Relaxed structures from a DFT study of interstitial Si in SiO2 (P3221)

They can include metastable forms and reference structures, such as a clean host or a free molecule. Learned potentials proposed many of the starting structures, and made any amorphous part.

A periodic cell (O96Si49, charge +1, net moment 1 μB), relaxed in HSE06:
145
Lattice="-12.2981 4.2602 0 -2.4596 -12.7805 0 7.3788 4.2602 10.8321" pbc="T T T"
Si -6.089 -10.559 0.028
Si -1.182 -1.976 0.036
Si -8.512 -6.342 0.071
Si -13.173 -6.653 0.397
O -2.274 -5.939 0.49
O -7.032 -6.022 0.606
O -12.322 -2.964 0.626
O -7.022 2.502 0.624
O -4.643 -10.279 0.678
O -4.72 -1.89 0.658
O -12.032 2.529 0.689
O -9.88 -1.85 0.93
O -7.283 -2.409 1.018
O -9.516 1.813 1.016
O -2.212 -11.064 1.242
O -11.896 -7.191 1.164
O -4.612 -6.7 1.173
O -2.21 -2.517 1.154
O -4.606 1.638 1.171
O -9.32 -6.908 1.349
Si -1.288 -6.531 1.596
Si -6.074 -6.503 1.819
Si -3.67 -2.312 1.803
Si -6.051 1.964 1.799
Si -10.898 2.133 1.761
Si -3.669 -10.787 1.853
Si -8.622 -2.264 1.876
Si -10.691 -6.878 2.171
O -6.541 -7.905 2.443
O -1.811 -7.816 2.373
O -6.663 0.622 2.437
O -8.958 -3.681 2.544
O -4.141 -3.684 2.501
O -1.74 0.622 2.488
O -11.317 0.804 2.55
O -0.699 -5.417 2.55
O -10.709 3.362 2.773
O -10.862 -5.43 2.868
O -3.603 -1.169 2.936
O -3.566 -9.656 3.002
O -6.053 -5.389 2.985
O -8.51 -1.127 3.001
O -5.904 3.071 2.96
O -8.421 4.731 3.25
Si -0.002 -4.287 3.491
Si -7.422 -8.582 3.612
Si -2.652 -8.482 3.601
Si -9.942 -4.342 3.636
Si -2.624 -0.096 3.625
Si -7.573 0.026 3.62
Si -5.115 -4.26 3.652
Si -9.876 4.263 3.802
O -1.102 -3.328 4.169
O 1.501 1.272 4.169
O -8.331 -7.466 4.324
O -3.574 -7.357 4.276
O -10.922 -3.235 4.262
O -6.043 -3.101 4.28
O -8.507 1.173 4.262
O -3.538 0.984 4.383
O -1.61 -9.046 4.692
O 0.843 -4.985 4.658
O -1.617 -0.803 4.671
O -3.98 3.553 4.716
O -9.046 -4.998 4.792
O -4.206 -4.886 4.828
O -6.629 -0.585 4.771
O 2.778 -0.801 5.135
Si -1.143 -2.194 5.329
Si 1.33 -6.332 5.381
Si -6.082 -1.951 5.417
Si 1.385 2.363 5.352
Si -8.492 -6.349 5.465
Si -3.635 -6.251 5.454
Si -8.658 2.168 5.52
Si -3.601 2.176 5.455
O -2.157 -5.995 6.039
O 0.309 -2.01 5.999
O -9.51 -1.837 6.014
O -4.6 -1.693 5.993
O -7.195 2.629 6.019
O 2.829 2.594 6.027
O -7.066 -6.05 6.141
O -2.181 2.348 6.182
O -2.187 -2.64 6.473
O 0.37 1.831 6.482
O -4.595 -6.773 6.64
O 0.31 -6.73 6.557
O -7.039 -2.392 6.643
O -4.723 1.815 6.556
O -7.07 5.938 6.596
O 2.77 -2.767 6.704
Si -3.6 -2.248 7.125
Si -1.151 -6.519 7.19
Si 1.288 -2.365 7.237
Si -8.527 -2.22 7.233
Si -1.04 1.942 7.238
Si 3.78 2.034 7.209
Si -6.177 2.113 7.151
Si -6.048 -6.53 7.29
O -1.66 -7.934 7.761
O -4.228 -3.553 7.81
O -6.798 0.752 7.75
O -8.972 -3.601 7.92
O -1.35 0.502 7.913
O 3.168 0.696 7.853
O 0.74 -3.68 7.97
O -4.088 4.869 7.957
O -3.398 -1.095 8.242
O 1.34 -1.119 8.266
O -1.113 -5.458 8.406
O -5.993 -5.391 8.428
O 3.712 -5.31 8.357
O -1.001 3.06 8.401
O -6.071 3.187 8.352
O 3.898 3.154 8.357
Si 4.459 -3.998 8.875
Si 2.348 -8.491 9.036
Si -5.027 -4.249 9.013
Si -2.418 -0.056 8.971
Si 2.186 0.064 8.958
Si -5.122 4.285 9.04
Si -0.08 4.252 8.97
Si -0.207 -4.32 9.094
O 3.484 -2.867 9.473
O -3.265 1.246 9.48
O 1.392 -7.353 9.647
O 1.208 1.184 9.579
O -1.023 5.379 9.612
O -1.15 -3.172 9.722
O -6.011 5.443 9.69
O -5.923 -3.152 9.807
O -3.963 -4.884 10.033
O 0.882 3.704 10.141
O 3.064 -0.462 10.215
O -6.925 -0.054 10.179
O -4.288 3.566 10.244
O 5.687 3.668 10.235
O 0.704 -4.919 10.278
O -1.788 -0.727 10.298
Si -5.362 -0.245 10.523
Si -3.649 2.19 10.706
Si -1.065 6.526 10.741
Si 3.594 -1.872 10.75
Si 1.226 2.269 10.779

A periodic cell (O96Si49, charge +2), relaxed in HSE06:
145
Lattice="-12.2981 4.2602 0 -2.4596 -12.7805 0 7.3788 4.2602 10.8321" pbc="T T T"
Si -11.016 -1.997 0.038
Si -1.236 -1.995 0.014
O -2.202 -6.185 0.359
O -12.123 2.859 0.475
O -4.648 -10.319 0.581
O -7.072 -6.067 0.634
O -12.003 -5.967 0.648
O -4.58 -1.89 0.638
O -9.585 -1.729 0.757
O -7.211 2.408 0.843
O -9.743 1.713 0.897
O -2.173 -11.02 1.101
O -9.544 -6.795 1.118
O -4.618 -6.82 1.119
O -4.665 1.774 1.102
O -12.061 -2.384 1.207
O -7.062 -2.388 1.222
O -2.084 -2.641 1.439
Si -11.127 2.151 1.551
Si -3.625 -10.765 1.743
Si -1.299 -6.489 1.654
Si -6.065 -6.574 1.782
Si -10.987 -6.523 1.766
Si -8.533 -2.26 1.84
O 0.258 -3.422 1.911
Si -3.707 -2.235 1.917
Si -6.054 1.993 1.869
O -11.536 -7.902 2.392
O -1.674 0.648 2.439
O -6.583 -7.931 2.466
O -1.726 -7.79 2.467
O -8.997 -3.617 2.53
O -1.516 -5.171 2.605
O -4.102 -3.615 2.6
Si -1.166 -3.63 2.597
O -6.446 0.586 2.605
O 1.333 -1.141 2.817
O -3.564 -9.624 2.873
O -10.875 -5.425 2.938
O -5.971 -5.433 2.921
O -8.461 -1.08 3.048
O -3.571 -1.041 2.954
O -5.959 3.09 3.035
Si -10.003 4.215 3.518
Si -2.631 -8.525 3.582
Si -9.971 -4.306 3.634
Si -2.611 0.093 3.621
Si -10.084 0.212 3.615
Si -7.501 -8.518 3.654
Si -5.084 -4.346 3.678
Si -7.312 -0.104 3.734
O -1.327 -2.986 4.032
O -3.584 -7.458 4.309
O -8.457 -7.388 4.279
O -10.935 -3.179 4.264
O -6.036 -3.222 4.32
O 1.356 1.021 4.252
O -3.55 1.218 4.262
O -8.419 0.911 4.444
O -9.033 3.474 4.585
O -1.66 -9.218 4.663
O -4.158 -4.964 4.825
O -9.056 -4.914 4.805
O 1.499 -4.899 4.781
O -1.696 -0.55 4.784
O -4.117 3.69 4.843
O -6.52 -0.779 4.915
Si -1.182 -1.98 5.311
Si 1.304 2.204 5.35
Si 1.509 -6.381 5.467
Si -8.524 -6.286 5.453
Si -3.63 -6.345 5.467
Si -5.982 -2.174 5.541
Si -8.5 2.26 5.463
Si -3.594 2.304 5.463
O 0.345 -1.905 5.818
O 2.786 2.434 5.934
O -4.498 -1.862 6.045
O -7.037 2.497 6.035
O -2.163 -6.075 6.059
O -7.071 -6.008 6.087
O -9.347 -2.249 6.14
O -2.135 2.52 6.092
O 0.349 -6.573 6.536
O -2.054 -2.518 6.548
O 0.324 1.753 6.548
O -4.628 -6.825 6.634
O 2.76 -2.448 6.588
O -4.598 1.771 6.612
O -7.075 5.999 6.615
O -6.885 -2.704 6.759
Si 1.246 -2.246 7.126
Si -1.112 -6.483 7.202
Si -3.494 -2.287 7.238
Si -6.059 1.997 7.239
Si -1.108 2.026 7.233
Si 3.731 2.005 7.162
Si -6.074 -6.499 7.258
Si -8.364 -2.525 7.376
O -1.513 -7.906 7.846
O 0.767 -3.609 7.816
O -6.627 0.622 7.842
O -4.009 -3.659 7.887
O -1.644 0.677 7.919
O 3.187 0.661 7.861
O -4.22 4.954 7.93
O -8.852 -3.834 8.181
O 1.226 -1.046 8.201
O 3.725 3.203 8.243
O 3.902 -5.522 8.361
O -5.941 -5.368 8.397
O -1.096 -5.374 8.37
O -3.454 -1.136 8.364
O -6.036 3.125 8.388
O -0.975 3.155 8.375
Si -4.991 -4.232 9.027
Si -0.159 -4.224 8.988
Si -7.55 -0.052 8.986
Si 2.207 -0.009 8.952
Si -0.016 4.283 8.994
Si 2.183 -8.562 9.071
Si -2.568 0.017 9.059
Si -5.101 4.245 9.059
O 3.672 -3.253 9.547
O 1.306 -7.322 9.585
O -5.925 -3.076 9.642
O -1.094 -3.077 9.614
O -0.935 5.448 9.611
O 1.306 1.104 9.699
O -3.531 1.111 9.755
O -6.07 5.314 9.822
O 3.111 -0.74 10.069
O -4.061 -4.844 10.198
O 0.765 -4.833 10.165
O -6.601 -0.589 10.175
O -1.638 -0.593 10.226
O -4.112 3.623 10.161
O 0.883 3.651 10.187
O 5.198 3.444 10.388
Si 3.658 -2.119 10.686
Si 1.265 -6.231 10.78
Si -6.061 -1.97 10.807
Si -1.15 -2.008 10.816
Si 1.308 2.244 10.825
Si -1.158 6.513 10.788

A periodic cell (O96Si49, charge +4), relaxed in HSE06:
145
Lattice="-12.2981 4.2602 0 -2.4596 -12.7805 0 7.3788 4.2602 10.8321" pbc="T T T"
Si -14.649 -8.32 0.006
Si -8.453 -6.327 0.002
Si -3.703 -6.284 0.023
Si -1.188 -2.059 0.049
Si -6.096 -10.479 0.055
O -7.009 -6.077 0.63
O -4.624 -1.817 0.63
O -2.228 -5.994 0.67
O -11.758 -5.599 0.71
O -9.645 -1.923 0.728
O -7.062 2.58 0.686
O -12.016 2.856 0.673
O -4.678 -10.18 0.766
O -12.218 -2.866 0.898
O -9.58 1.894 1.043
O -2.494 -11.477 1.106
O -7.107 -2.458 1.104
O -4.604 -6.824 1.231
O -9.482 -6.749 1.175
O -2.192 -2.381 1.197
O -4.643 1.779 1.183
Si -6.073 -6.572 1.849
Si -1.3 -6.559 1.825
Si -6.089 2.016 1.841
Si -3.795 -10.864 1.916
Si -10.874 -6.385 1.866
Si -8.495 -2.296 1.86
Si -3.714 -2.291 1.858
Si -10.896 2.147 1.868
O -11.642 -7.714 2.322
O 0.698 -3.465 2.317
O -1.672 -7.971 2.442
O -4.109 -3.729 2.445
O -6.632 0.614 2.405
O -6.619 -7.947 2.471
O -8.926 -3.687 2.521
O -1.998 0.597 2.519
O -0.811 -5.457 2.833
O -8.52 -1.106 2.93
O -3.37 -9.829 3.042
O -6.037 -5.431 2.983
O 1.397 -0.99 2.979
O -6.034 3.095 3.031
O -10.795 -5.378 3.111
O -3.726 -1.221 3.051
Si -7.556 -8.534 3.646
Si -5.084 -4.306 3.618
Si -0.067 -4.216 3.56
Si -7.561 0.026 3.58
Si -9.931 4.423 3.606
Si -2.568 -8.588 3.666
Si -9.842 -4.232 3.737
Si -2.828 -0.071 3.733
O -3.53 -7.409 4.16
O -1.113 -3.191 4.199
O -5.982 -3.112 4.217
O -8.497 1.189 4.189
O -8.482 -7.367 4.262
O -10.741 -3.026 4.297
O 1.471 1.253 4.349
O -3.722 1.059 4.432
O -8.935 3.737 4.648
O 0.935 -4.786 4.671
O -6.647 -0.615 4.737
O -4.183 -4.945 4.794
O -1.801 -0.715 4.791
O -4.158 3.636 4.808
O -1.612 -9.067 4.863
O -8.95 -4.851 4.913
Si -8.527 2.334 5.328
Si -3.611 -6.334 5.368
Si 1.403 -6.143 5.427
Si -1.225 -2.092 5.39
Si -6.078 -1.98 5.361
Si -8.49 -6.294 5.462
Si -3.668 2.271 5.495
Si 1.358 2.336 5.539
O -2.152 -6.054 5.98
O 0.218 -1.806 6.027
O -4.625 -1.693 6.01
O -2.169 2.5 6.044
O -7.063 2.567 5.962
O -7.017 -6.126 6.087
O -9.5 -1.589 6.186
O 2.778 2.591 6.264
O -4.562 -6.961 6.513
O 0.337 -6.653 6.518
O -2.228 -2.66 6.529
O -7.052 -2.492 6.547
O 2.739 -2.37 6.483
O 0.292 1.792 6.623
O -7.038 5.992 6.626
O -4.624 1.882 6.743
Si -3.674 -2.327 7.134
Si -6.003 -6.731 7.165
Si -1.135 -6.49 7.151
Si -8.457 -2.196 7.246
Si 1.285 -2.236 7.161
Si -6.158 2.071 7.179
Si -1.164 2.085 7.225
Si 3.83 1.967 7.312
O -6.72 0.673 7.74
O -1.606 -7.88 7.822
O -9.027 -3.599 7.846
O -4.383 -3.618 7.775
O 0.834 -3.633 7.828
O -4.15 4.693 7.808
O 3.288 0.592 7.926
O -1.774 0.755 7.94
O -1.099 -5.365 8.306
O 1.32 -1.112 8.318
O -5.861 -5.725 8.419
O -3.486 -1.261 8.358
O -6.188 3.137 8.419
O -1.094 3.201 8.382
O 4.039 -5.514 8.556
O 4.064 2.998 8.577
Si -5.06 -4.447 8.944
Si 2.351 -8.449 8.989
Si -0.127 -4.264 8.96
Si -2.492 -0.185 8.966
Si 2.264 -0.018 9.017
Si -7.491 0.077 9.006
Si -5.103 4.17 8.967
Si -0.081 4.303 8.99
O -1.062 -3.145 9.649
O 1.342 1.146 9.633
O -6.247 -3.62 9.736
O 3.812 -3.156 9.713
O -1.004 5.434 9.671
O 1.481 -7.425 9.806
O -5.835 5.382 9.78
O -3.704 0.733 9.87
O 0.795 -4.915 10.114
O -4.001 -4.821 10.086
O -6.307 -0.266 10.11
O -4.177 3.434 10.099
O 0.85 3.661 10.137
O -1.581 -0.67 10.166
O 3.144 -0.664 10.211
O 6.022 3.771 10.192
Si -4.93 -0.082 10.811
Si -3.612 2.167 10.811
Si 1.302 2.266 10.785
Si -1.066 6.586 10.779

A periodic cell (O96Si49, charge +3, net moment 1 μB), relaxed in HSE06:
145
Lattice="-12.2981 4.2602 0 -2.4596 -12.7805 0 7.3788 4.2602 10.8321" pbc="T T T"
Si -6.076 -10.501 0.027
Si -3.685 -6.282 0.016
Si -1.289 -2.026 0.059
O -6.997 -6.055 0.636
O -4.552 -1.902 0.633
O -12.135 2.973 0.621
O -4.6 -10.299 0.657
O -2.207 -5.997 0.651
O -11.739 -5.607 0.706
O -9.638 -1.978 0.752
O -7.072 2.43 0.758
O -12.224 -2.906 0.897
O -9.685 2.003 0.87
O -9.463 -6.776 1.141
O -7.071 -2.409 1.106
O -4.592 -6.774 1.243
O -4.58 1.816 1.228
O -2.294 -11.33 1.281
O -2.124 -2.495 1.328
Si -11.008 2.213 1.708
Si -1.295 -6.554 1.821
Si -10.847 -6.4 1.848
Si -3.738 -10.843 1.903
Si -6.065 -6.543 1.861
Si -8.455 -2.277 1.87
Si -3.649 -2.325 1.894
Si -6.029 1.99 1.897
O -11.602 0.819 2.223
O -11.596 -7.728 2.32
O -6.611 -7.916 2.484
O -1.741 -7.925 2.475
O -4.114 -3.729 2.518
O -6.485 0.584 2.532
O -1.926 0.612 2.518
O -8.835 -3.669 2.559
O -0.766 -5.454 2.807
O -8.496 -1.053 2.901
O 1.394 -1.021 2.906
O -3.548 -9.709 3.013
O -6.052 -5.414 3.006
O -3.701 -1.2 3.042
O -6.021 3.128 3.038
O -10.734 -5.371 3.069
Si -0.015 -4.188 3.493
Si -9.982 4.405 3.538
Si -7.538 0.04 3.62
Si -7.538 -8.51 3.664
Si -2.674 -8.539 3.674
Si -5.119 -4.283 3.662
Si -9.806 -4.225 3.727
Si -2.781 -0.058 3.707
O -3.586 -7.354 4.242
O -1.064 -3.193 4.18
O -6.035 -3.089 4.233
O -10.729 -3.019 4.245
O -8.46 1.247 4.158
O 1.314 1.222 4.167
O -8.449 -7.35 4.317
O -3.676 1.066 4.424
O 1.001 -4.768 4.597
O -9.028 3.767 4.658
O -1.724 -9.107 4.836
O -1.763 -0.711 4.772
O -6.744 -0.632 4.844
O -4.128 3.645 4.806
O -4.249 -4.902 4.87
O -8.954 -4.837 4.932
Si -8.541 2.374 5.312
Si 1.406 -6.137 5.378
Si -1.206 -2.097 5.365
Si -6.139 -2.002 5.421
Si 1.272 2.258 5.397
Si -8.499 -6.269 5.514
Si -3.658 -6.278 5.452
Si -3.657 2.274 5.491
O -2.196 -5.987 6.045
O 0.22 -1.827 6.043
O -4.674 -1.69 6.034
O 2.754 2.429 5.978
O -7.087 2.632 5.969
O -2.173 2.509 6.077
O -7.046 -6.071 6.173
O -9.52 -1.641 6.194
O 0.287 -6.638 6.416
O -2.243 -2.653 6.476
O 2.748 -2.386 6.465
O 0.281 1.688 6.54
O -4.593 -6.875 6.626
O -7.092 -2.569 6.596
O -4.649 1.884 6.709
O -7.076 6.033 6.657
Si -3.679 -2.338 7.111
Si -1.132 -6.481 7.152
Si 1.302 -2.261 7.158
Si -1.141 2.02 7.203
Si 3.718 1.993 7.189
Si -6.173 2.105 7.173
Si -6.037 -6.635 7.28
Si -8.512 -2.27 7.287
O -4.362 -3.641 7.735
O -6.752 0.709 7.731
O -1.618 -7.879 7.793
O 0.884 -3.667 7.827
O 3.197 -7.895 7.916
O 3.236 0.624 7.878
O -1.782 0.697 7.899
O -4.156 4.77 7.897
O -1.012 -5.405 8.343
O 1.336 -1.144 8.32
O 3.663 3.189 8.274
O -3.478 -1.298 8.36
O -0.979 3.087 8.387
O -6.168 3.153 8.42
O -5.91 -5.6 8.52
O 4.027 -5.517 8.54
Si 2.152 -8.516 8.973
Si -4.904 -4.438 9
Si -0.067 -4.276 8.982
Si -2.489 -0.215 8.957
Si 2.275 -0.029 8.995
Si -7.502 0.067 8.988
Si -5.104 4.179 9.031
Si -0.003 4.226 8.983
O -1.01 -3.129 9.618
O 1.314 -7.37 9.703
O 3.809 -3.188 9.74
O 1.334 1.084 9.667
O -0.984 5.243 9.743
O -3.666 -4.966 9.857
O -3.694 0.702 9.866
O -5.827 5.298 9.922
O -5.753 -3.532 10.059
O -6.297 -0.29 10.073
O -4.136 3.377 10.083
O 5.455 3.467 10.122
O 0.998 3.626 10.092
O 0.833 -4.864 10.184
O -1.566 -0.673 10.158
O 3.196 -0.672 10.159
Si -1.018 6.491 10.741
Si -7.147 -3.752 10.809
Si -1.047 -2.069 10.818
Si -4.929 -0.111 10.793
Si -3.599 2.126 10.824
Si 1.373 2.234 10.79

A periodic cell (O96Si49, charge +4), relaxed in HSE06:
145
Lattice="-12.2981 4.2602 0 -2.4596 -12.7805 0 7.3788 4.2602 10.8321" pbc="T T T"
Si -6.031 -10.54 0.038
Si -5.976 -2.014 0.062
O -2.142 -6.158 0.452
O -9.611 -1.818 0.519
O -11.902 2.356 0.507
O -4.568 -10.274 0.642
O -11.906 -6.032 0.56
O -7.011 -6.018 0.569
O -6.942 2.587 0.616
O -4.478 -1.986 0.738
O -4.582 -6.827 1.12
O -11.985 -2.623 1.113
O -2.075 -10.952 1.159
O -9.44 -6.753 1.162
O -4.55 1.717 1.231
O -9.357 1.855 1.161
O -7.075 -2.173 1.291
O -1.79 -2.726 1.522
Si -10.799 2.273 1.639
Si -1.164 -6.551 1.651
Si -10.907 -6.478 1.736
Si -6.032 -6.516 1.75
Si -8.619 -2.251 1.671
Si -3.531 -10.705 1.798
Si -5.989 2.098 1.813
Si -3.543 -2.301 1.989
O -11.418 -7.838 2.445
O -6.591 -7.832 2.478
O -1.014 -5.161 2.544
O -6.68 0.747 2.492
O -1.541 0.683 2.473
O -11.293 0.821 2.536
O -1.672 -7.717 2.585
O -8.994 -3.479 2.579
O -3.872 -3.673 2.712
Si -0.88 -3.628 2.719
O -5.933 -5.316 2.828
O 1.363 -0.921 2.795
O -8.875 -0.822 2.812
O -3.494 -9.576 2.94
O -10.869 -5.325 2.857
O -3.391 -1.059 2.947
O -5.955 3.154 3.005
Si -10.156 0.058 3.543
Si -7.501 -8.454 3.648
Si -9.981 -4.259 3.633
Si -7.556 0.05 3.572
Si -2.51 0.137 3.625
Si -9.976 4.428 3.556
Si -2.64 -8.429 3.665
Si -5.062 -4.289 3.672
O -5.999 -3.062 4.145
O -1.127 -2.948 4.087
O -8.882 1.029 4.165
O -3.485 1.25 4.224
O 1.418 1.281 4.226
O -8.501 -7.371 4.288
O -3.642 -7.344 4.293
O -10.973 -3.155 4.26
O 1.288 -4.903 4.637
O -6.902 -0.752 4.741
O -9.152 3.607 4.693
O -1.71 -9.041 4.829
O -9.091 -4.887 4.804
O -1.635 -0.507 4.819
O -4.116 3.718 4.818
O -4.334 -4.918 4.941
Si -6.151 -2.081 5.41
Si -1.221 -1.939 5.393
Si -3.606 2.325 5.434
Si 1.288 2.357 5.436
Si 1.371 -6.363 5.463
Si -8.592 -6.276 5.464
Si -3.746 -6.305 5.518
Si -8.697 2.313 5.464
O -7.162 2.238 5.837
O 0.239 -1.876 6.037
O -4.725 -1.689 6.026
O -7.147 -6.013 6.117
O -2.297 -6.002 6.136
O 2.735 2.59 6.102
O -9.509 -2.054 6.177
O -2.201 2.548 6.177
O -2.287 -2.574 6.391
O 0.197 -6.543 6.491
O -4.686 1.738 6.486
O 0.284 1.751 6.533
O -7.067 -2.694 6.569
O 2.659 -2.502 6.596
O -7.158 5.987 6.604
O -4.714 -6.873 6.668
Si -3.694 -2.293 7.134
Si -6.149 1.894 7.103
Si -1.233 -6.486 7.23
Si -6.168 -6.558 7.274
Si -8.472 -2.495 7.335
Si 1.187 -2.302 7.275
Si -1.136 1.984 7.25
Si 3.691 1.997 7.255
O -1.603 -7.936 7.824
O -4.243 -3.672 7.75
O -6.659 0.523 7.756
O -1.638 0.569 7.832
O 0.757 -3.718 7.877
O 3.079 0.628 7.853
O -4.304 4.863 7.896
O -8.931 -3.853 8.072
O -6.189 3.071 8.214
O -3.489 -1.235 8.32
O 3.902 -5.579 8.418
O 1.248 -1.155 8.391
O -6.054 -5.461 8.455
O -1.146 -5.441 8.451
O -0.951 3.033 8.472
O 3.801 3.049 8.477
Si -5.079 -4.291 8.979
Si -7.518 -0.097 8.98
Si -2.58 -0.08 8.962
Si 2.228 -0.051 9.047
Si -5.236 4.132 8.96
Si 0.011 4.195 9.029
Si -0.173 -4.316 9.063
Si 2.286 -8.631 9.153
O -3.585 1.04 9.55
O 3.774 -3.251 9.576
O -1.078 -3.126 9.646
O 1.412 -7.427 9.735
O -5.983 -3.169 9.691
O -0.913 5.316 9.741
O -6.167 5.219 9.758
O 1.332 1.024 9.864
O -4.06 -4.912 10.085
O 3.241 -0.727 10.099
O -6.512 -0.613 10.13
O -4.31 3.49 10.12
O 0.762 -4.932 10.223
O -1.668 -0.623 10.179
O 1.043 3.617 10.151
O 5.514 3.441 10.433
Si 3.735 -2.125 10.722
Si -3.7 2.126 10.703
Si -0.971 6.557 10.742
Si -6.005 -1.991 10.794
Si -1.102 -2.003 10.796
Si 6.272 2.117 10.823

A periodic cell (O96Si49, charge +3, net moment 1 μB), relaxed in HSE06:
145
Lattice="-12.2981 4.2602 0 -2.4596 -12.7805 0 7.3788 4.2602 10.8321" pbc="T T T"
Si -11.053 -2.019 0.003
O -2.183 -6.189 0.374
O -12.056 2.736 0.474
O -4.606 -10.315 0.574
O -11.975 -5.989 0.615
O -7.051 -6.05 0.614
O -4.526 -1.921 0.647
O -9.605 -1.726 0.707
O -7.148 2.443 0.789
O -9.639 1.674 1.012
O -2.138 -11.018 1.139
O -9.51 -6.794 1.115
O -4.607 -6.82 1.122
O -4.612 1.784 1.127
O -12.043 -2.426 1.208
O -7.047 -2.29 1.242
O -1.984 -2.66 1.457
Si -11.053 2.15 1.589
Si -10.958 -6.514 1.744
Si -1.279 -6.504 1.663
Si -3.601 -10.755 1.757
Si -6.055 -6.555 1.774
Si -8.549 -2.268 1.763
Si -6.014 2.042 1.842
Si -3.639 -2.261 1.924
O 0.44 -3.44 2.137
O -11.497 -7.886 2.397
O -1.649 0.652 2.445
O -6.586 -7.899 2.476
O -1.72 -7.788 2.49
O -1.433 -5.173 2.608
O -8.974 -3.561 2.561
O -4.036 -3.638 2.608
O -6.453 0.624 2.571
Si -1.082 -3.638 2.654
O 1.403 -1.142 2.85
O -3.565 -9.615 2.888
O -10.854 -5.394 2.897
O -5.972 -5.392 2.893
O -3.531 -1.052 2.945
O -8.564 -0.967 2.988
O -5.958 3.112 3.028
Si -9.975 4.269 3.528
Si -2.646 -8.506 3.6
Si -9.968 -4.296 3.633
Si -9.889 0.074 3.568
Si -2.594 0.101 3.62
Si -7.501 -8.495 3.659
Si -5.076 -4.324 3.663
Si -7.292 -0.048 3.701
O -1.342 -2.987 4.064
O 1.375 1.075 4.235
O -3.548 1.224 4.247
O -8.478 -7.384 4.285
O -3.603 -7.423 4.299
O -10.945 -3.175 4.253
O -6.017 -3.153 4.252
O -8.543 0.939 4.323
O 1.461 -4.891 4.616
O -9.021 3.534 4.623
O -1.688 -9.183 4.703
O -9.065 -4.901 4.808
O -1.698 -0.54 4.799
O -4.126 3.693 4.845
O -4.22 -4.944 4.859
O -6.608 -0.761 4.904
Si -1.211 -1.972 5.339
Si 1.467 -6.349 5.426
Si 1.294 2.233 5.365
Si -8.546 -6.282 5.459
Si -3.669 -6.329 5.475
Si -6.014 -2.165 5.521
Si -8.549 2.292 5.472
Si -3.593 2.305 5.455
O 0.314 -1.902 5.852
O -7.05 2.364 5.968
O 2.768 2.474 5.967
O -7.091 -6.012 6.089
O -2.21 -6.036 6.073
O -9.39 -2.12 6.112
O -4.556 -1.833 6.072
O -2.143 2.525 6.103
O 0.3 -6.489 6.482
O -2.106 -2.521 6.55
O 0.315 1.728 6.539
O -4.652 -6.84 6.642
O 2.725 -2.477 6.566
O -4.603 1.749 6.592
O -7.101 6.004 6.618
O -6.953 -2.718 6.693
Si 1.218 -2.26 7.148
Si -1.148 -6.457 7.196
Si -3.541 -2.296 7.25
Si -6.066 1.946 7.214
Si -1.112 2.009 7.231
Si 3.709 1.999 7.184
Si -6.101 -6.518 7.257
Si -8.415 -2.504 7.34
O -1.52 -7.895 7.822
O 0.763 -3.644 7.808
O -6.618 0.578 7.84
O 3.152 0.638 7.842
O -4.056 -3.672 7.892
O -1.655 0.654 7.903
O -4.243 4.923 7.915
O -8.927 -3.834 8.087
O 1.228 -1.081 8.239
O -6.083 3.11 8.329
O 3.714 3.148 8.319
O 3.899 -5.543 8.373
O -5.984 -5.394 8.405
O -1.111 -5.382 8.393
O -3.474 -1.158 8.384
O -0.946 3.123 8.387
Si -5.03 -4.262 9.033
Si -0.158 -4.237 8.998
Si -7.546 -0.075 8.996
Si -2.576 0.001 9.047
Si 2.211 -0.028 8.97
Si -5.148 4.22 9.024
Si 0.01 4.265 8.984
Si 2.189 -8.576 9.076
O 1.322 -7.338 9.606
O 3.692 -3.257 9.55
O -1.079 -3.07 9.604
O -0.928 5.397 9.644
O -5.959 -3.108 9.659
O -3.548 1.105 9.718
O 1.313 1.075 9.743
O -6.106 5.3 9.789
O 3.145 -0.743 10.069
O -4.114 -4.899 10.207
O 0.777 -4.841 10.168
O -6.596 -0.607 10.184
O -1.643 -0.583 10.229
O -4.186 3.603 10.16
O 0.956 3.649 10.157
O 5.295 3.47 10.384
Si 3.677 -2.126 10.693
Si 1.304 -6.229 10.784
Si -6.052 -1.986 10.814
Si -1.13 -1.999 10.804
Si 6.176 2.239 10.828
Si 1.362 2.254 10.827
Si -1.126 6.49 10.794
